Relaxed crystal structures

CuZnGaSe3 (Cm), relaxed in HSE06:
{"group": "Cm", "cell": {"a": 13.231, "b": 3.988, "c": 5.675, "beta": 115.41}, "sites": [["Cu", "2a", 0, 0, 0], ["Zn", "2a", 0.3353, 0, 0.3423], ["Ga", "2a", 0.6632, 0, 0.6848], ["Se", "2a", 0.1642, 0, 0.4266], ["Se", "2a", 0.4999, 0, 0.7603], ["Se", "2a", 0.833, 0, 0.0849]]}

HfZrSe3S (P3m1), relaxed in HSE06:
{"group": "P3m1", "cell": {"a": 3.754, "c": 13.589}, "sites": [["Zr", "1a", 0, 0, 0], ["Hf", "1a", 0, 0, 0.5075], ["Se", "1b", "1/3", "2/3", 0.1161], ["Se", "1c", "2/3", "1/3", 0.8838], ["Se", "1c", "2/3", "1/3", 0.3908], ["S", "1b", "1/3", "2/3", 0.6076]]}

HfTiSe3S (Pm), relaxed in HSE06:
{"group": "Pm", "cell": {"a": 6.286, "b": 3.633, "c": 6.784, "beta": 90.27}, "sites": [["Ti", "1a", 0, 0, 0], ["Hf", "1b", 0.5061, 0.5, 0.002], ["S", "1b", 0.85, 0.5, 0.1953], ["Se", "1b", 0.16, 0.5, 0.7738], ["Se", "1a", 0.3252, 0, 0.2316], ["Se", "1a", 0.678, 0, 0.7664]]}

HfZrTeSe3 (C2/m), relaxed in HSE06:
{"group": "C2/m", "cell": {"a": 13.273, "b": 7.65, "c": 7.032, "beta": 90.36}, "sites": [["Hf", "2a", 0, 0, 0], ["Hf", "2b", 0, 0.5, 0], ["Zr", "4e", 0.25, 0.25, 0], ["Te", "4i", 0.1668, 0, 0.2641], ["Se", "4i", 0.1668, 0.5, 0.2178], ["Se", "8j", 0.418, 0.2508, 0.2172]]}

WMoTeSe3 (P3m1), relaxed in HSE06:
{"group": "P3m1", "cell": {"a": 3.342, "c": 14.69}, "sites": [["Mo", "1b", "1/3", "2/3", 0.25], ["Se", "1c", "2/3", "1/3", 0.1391], ["Se", "1c", "2/3", "1/3", 0.361], ["W", "1c", "2/3", "1/3", 0.7393], ["Se", "1b", "1/3", "2/3", 0.6283], ["Te", "1b", "1/3", "2/3", 0.8671]]}

WMoTeSe3 (Pmn21), relaxed in HSE06:
{"group": "Pmn2_1", "cell": {"a": 3.342, "b": 15.018, "c": 5.774}, "sites": [["W", "2a", 0, 0, 0], ["Te", "2a", 0, 0.126, 0.3337], ["Se", "2a", 0, 0.8923, 0.3328], ["Mo", "2a", 0, 0.4999, 0.3343], ["Se", "2a", 0, 0.3914, 0.0006], ["Se", "2a", 0, 0.6087, 0.0011]]}

WMoTeSe3 (Pm), relaxed in HSE06:
{"group": "Pm", "cell": {"a": 5.772, "b": 3.34, "c": 30.047, "beta": 89.97}, "sites": [["W", "1a", 0, 0, 0], ["W", "1b", 0.5, 0.5, 0], ["Te", "1a", 0.3335, 0, 0.063], ["Te", "1b", 0.8338, 0.5, 0.937], ["Se", "1a", 0.3329, 0, 0.9461], ["Se", "1b", 0.8326, 0.5, 0.0538], ["Mo", "1a", 0.3321, 0, 0.2496], ["Mo", "1b", 0.8321, 0.5, 0.2497], ["Se", "1a", -0.0014, 0, 0.1953], ["Se", "1a", -0.0012, 0, 0.3039], ["Se", "1b", 0.499, 0.5, 0.1953], ["Se", "1b", 0.4983, 0.5, 0.3039], ["Mo", "1a", 0.0008, 0, 0.4988], ["Mo", "1b", 0.5008, 0.5, 0.4988], ["Te", "1a", 0.3341, 0, 0.5613], ["Te", "1b", 0.8344, 0.5, 0.4363], ["Se", "1a", 0.3338, 0, 0.4453], ["Se", "1b", 0.8335, 0.5, 0.5522], ["W", "1a", 0.3333, 0, 0.7492], ["W", "1b", 0.8333, 0.5, 0.7493], ["Se", "1a", -0.0002, 0, 0.6945], ["Se", "1a", -0.0001, 0, 0.804], ["Se", "1b", 0.5002, 0.5, 0.6945], ["Se", "1b", 0.4995, 0.5, 0.804]]}

WMoTeSe3 (Cm), relaxed in HSE06:
{"group": "Cm", "cell": {"a": 11.55, "b": 6.683, "c": 15.034, "beta": 89.94}, "sites": [["Mo", "2a", 0, 0, 0], ["W", "2a", -0.0004, 0.5, 0.0002], ["W", "4b", 0.2503, 0.2493, 0], ["Te", "2a", 0.1659, 0, 0.1256], ["Te", "2a", 0.1668, 0.5, 0.1257], ["Se", "2a", 0.1665, 0, 0.8927], ["Se", "2a", 0.1666, 0.5, 0.8928], ["Te", "4b", 0.4174, 0.2508, 0.8744], ["Se", "4b", 0.4164, 0.2502, 0.1074], ["Mo", "2a", 0.1658, 0, 0.5002], ["W", "2a", 0.1663, 0.5, 0.5002], ["Mo", "4b", 0.4165, 0.2508, 0.5004], ["Se", "2a", -0.0004, 0, 0.3916], ["Se", "2a", -0.0005, 0.5, 0.3916], ["Se", "4b", 0.2498, 0.2499, 0.3916], ["Se", "2a", -0.0005, 0, 0.609], ["Se", "2a", -0.0006, 0.5, 0.609], ["Se", "4b", 0.2493, 0.2499, 0.609]]}

WMoSe3S (P-6m2), relaxed in HSE06:
{"group": "P-6m2", "cell": {"a": 3.249, "c": 29.329}, "sites": [["W", "1a", 0, 0, 0], ["S", "2h", "1/3", "2/3", 0.0521], ["Mo", "2h", "1/3", "2/3", 0.2476], ["Se", "2g", 0, 0, 0.191], ["Se", "2g", 0, 0, 0.3042], ["W", "1b", 0, 0, 0.5], ["Se", "2h", "1/3", "2/3", 0.4429]]}
